Relaxed structures from a DFT study of a free-standing (100) film of 6 cation layers cut from polar orthorhombic (Pca21) Hf0.5Zr0.5O2; polar axis c, Hf and Zr in alternate planes, 2×1 cell, bare

They can include metastable forms, forms that only their symmetry keeps from distorting, and reference structures, such as a clean host or a free molecule. Many lattices were held, and may come from another functional. Learned potentials proposed many of the starting structures, and made any amorphous part.

A film (12 Hf, 48 O and 12 Zr atoms), relaxed in r2SCAN+rVV10:
72
Lattice="10.0773 0 0 0 5.0614 0 0 0 29.3" pbc="T T F"
O 2.487 2.45 7.009
O 7.526 2.451 7.009
O 5.03 0.104 7.165
O 10.068 0.104 7.165
Zr 1.288 3.761 7.904
Zr 6.326 3.761 7.904
Hf 3.731 1.282 8.123
Hf 8.77 1.282 8.123
O 4.837 2.823 8.788
O 9.875 2.823 8.788
O 2.413 5.018 9.045
O 7.452 5.018 9.045
O 2.431 2.478 9.612
O 7.469 2.478 9.612
O 4.809 0.375 9.89
O 9.847 0.375 9.89
Zr 3.741 3.76 10.533
Zr 8.78 3.76 10.533
Hf 1.338 1.232 10.824
Hf 6.377 1.232 10.824
O 0.318 2.941 11.42
O 5.357 2.941 11.42
O 2.681 5.023 11.816
O 7.72 5.023 11.816
O 2.688 2.477 12.197
O 7.726 2.477 12.197
O 0.299 0.437 12.559
O 5.338 0.437 12.559
Zr 1.337 3.742 13.174
Zr 6.376 3.742 13.174
Hf 3.709 1.208 13.48
Hf 8.748 1.208 13.48
O 4.729 2.956 14.048
O 9.768 2.956 14.048
O 2.366 5.013 14.494
O 7.405 5.013 14.494
O 2.369 2.463 14.822
O 7.408 2.463 14.822
O 4.758 0.431 15.201
O 9.796 0.431 15.201
Zr 3.732 3.732 15.814
Zr 8.771 3.732 15.814
Hf 1.359 1.184 16.12
Hf 6.397 1.184 16.12
O 0.326 2.925 16.696
O 5.365 2.925 16.696
O 2.699 4.996 17.117
O 7.738 4.996 17.117
O 2.684 2.439 17.502
O 7.723 2.439 17.502
O 0.295 0.375 17.826
O 5.334 0.375 17.826
Zr 1.323 3.724 18.475
Zr 6.361 3.724 18.475
Hf 3.729 1.168 18.755
Hf 8.768 1.168 18.755
O 4.822 2.805 19.385
O 9.861 2.805 19.385
O 2.414 4.979 19.698
O 7.453 4.979 19.698
O 2.452 2.416 20.262
O 7.491 2.416 20.262
O 4.852 0.21 20.457
O 9.891 0.21 20.457
Zr 3.77 3.732 21.213
Zr 8.809 3.732 21.213
Hf 1.327 1.132 21.325
Hf 6.366 1.132 21.325
O 0.069 2.54 22.104
O 5.108 2.54 22.104
O 2.51 4.938 22.291
O 7.548 4.938 22.291

A film (12 Hf, 48 O and 12 Zr atoms), relaxed in r2SCAN+rVV10:
72
Lattice="10.0773 0 0 0 5.0614 0 0 0 29.4" pbc="T T F"
O 4.419 0.56 7.017
O 7.305 0.698 7.071
O 2.225 2.899 7.063
O 0.16 0.423 7.258
Zr 5.858 4.773 7.984
Hf 3.384 1.777 8.144
Zr 1.116 4.077 8.173
Hf 8.736 1.141 8.357
O 9.64 2.949 8.732
O 4.739 3.159 8.681
O 2.395 0.275 9.261
O 7.376 4.948 9.503
O 4.912 0.55 9.739
O 7.487 2.352 9.683
O 2.35 2.761 9.771
O 9.912 0.282 9.946
Zr 8.681 3.686 10.618
Zr 3.843 3.935 10.562
Hf 1.382 1.266 10.94
Hf 6.468 1.199 10.977
O 5.369 2.975 11.437
O 0.274 2.927 11.496
O 2.704 5.025 11.922
O 7.784 4.993 12.052
O 7.687 2.443 12.299
O 2.66 2.454 12.305
O 5.272 0.38 12.562
O 0.334 0.459 12.65
Zr 1.304 3.722 13.234
Zr 6.35 3.726 13.278
Hf 3.664 1.172 13.57
Hf 8.749 1.163 13.594
O 4.716 2.906 14.122
O 9.744 2.949 14.134
O 2.337 4.967 14.593
O 7.364 4.984 14.62
O 2.357 2.416 14.922
O 7.395 2.426 14.917
O 4.748 0.379 15.261
O 9.771 0.401 15.296
Zr 3.709 3.693 15.898
Zr 8.747 3.691 15.913
Hf 1.345 1.141 16.216
Hf 6.378 1.139 16.211
O 0.302 2.88 16.787
O 5.337 2.879 16.779
O 2.682 4.949 17.209
O 7.719 4.954 17.219
O 2.655 2.391 17.598
O 7.695 2.395 17.596
O 0.271 0.329 17.917
O 5.304 0.328 17.905
Zr 1.291 3.676 18.566
Zr 6.329 3.678 18.562
Hf 3.701 1.116 18.847
Hf 8.739 1.116 18.848
O 4.797 2.752 19.474
O 9.835 2.753 19.477
O 2.386 4.927 19.79
O 7.423 4.926 19.792
O 2.428 2.362 20.356
O 7.467 2.36 20.356
O 4.826 0.156 20.543
O 9.862 0.157 20.547
Zr 3.743 3.679 21.304
Zr 8.781 3.678 21.305
Hf 1.3 1.078 21.415
Hf 6.339 1.077 21.415
O 0.043 2.486 22.194
O 5.08 2.485 22.192
O 2.483 4.884 22.382
O 7.52 4.883 22.383

A film (12 Hf, 48 O and 12 Zr atoms), relaxed in r2SCAN+rVV10:
72
Lattice="10.0773 0 0 0 5.0614 0 0 0 29.3" pbc="T T F"
O 2.478 2.391 6.979
O 7.517 2.39 6.976
O 5.022 0.045 7.141
O 10.06 0.045 7.138
Zr 1.278 3.698 7.877
Zr 6.318 3.696 7.876
Hf 3.721 1.221 8.094
Hf 8.759 1.22 8.092
O 4.822 2.765 8.76
O 9.86 2.764 8.759
O 2.403 4.958 9.017
O 7.442 4.957 9.016
O 2.415 2.419 9.578
O 7.451 2.42 9.574
O 4.795 0.32 9.865
O 9.835 0.318 9.862
Zr 3.726 3.7 10.501
Zr 8.764 3.698 10.5
Hf 1.325 1.174 10.795
Hf 6.363 1.177 10.796
O 0.312 2.889 11.388
O 5.348 2.892 11.391
O 2.67 4.965 11.788
O 7.709 4.969 11.787
O 7.727 2.426 12.147
O 2.685 2.421 12.159
O 0.29 0.386 12.532
O 5.332 0.395 12.541
Zr 1.335 3.686 13.138
Zr 6.369 3.684 13.14
Hf 8.731 1.152 13.442
Hf 3.697 1.16 13.458
O 4.712 2.915 14.028
O 9.748 2.914 14.013
O 2.354 4.958 14.463
O 7.398 4.96 14.465
O 7.364 2.418 14.743
O 2.345 2.406 14.778
O 4.739 0.391 15.193
O 9.778 0.409 15.178
Zr 3.693 3.69 15.78
Zr 8.772 3.666 15.758
Hf 1.335 1.145 16.109
Hf 6.379 1.155 16.08
O 0.373 2.928 16.663
O 5.333 2.887 16.708
O 7.7 4.943 17.075
O 2.688 4.969 17.084
O 7.813 2.394 17.309
O 2.733 2.439 17.443
O 0.261 0.341 17.807
O 5.353 0.426 17.887
Zr 1.362 3.731 18.411
Zr 6.465 3.666 18.366
Hf 8.672 1.069 18.734
Hf 3.79 1.301 18.79
O 9.907 2.692 19.39
O 2.313 0.16 19.614
O 4.894 2.958 19.58
O 7.468 4.804 19.682
O 7.366 2.313 19.833
O 2.401 2.703 20.092
O 9.648 0.327 20.563
O 4.72 0.528 20.663
Zr 8.718 3.564 21.034
Hf 1.107 1.457 21.113
Hf 5.826 2.131 21.274
Zr 3.345 4.22 21.284
O 0.195 2.873 22.071
O 2.183 0.336 22.304
O 4.435 2.988 22.324
O 7.285 3.046 22.271
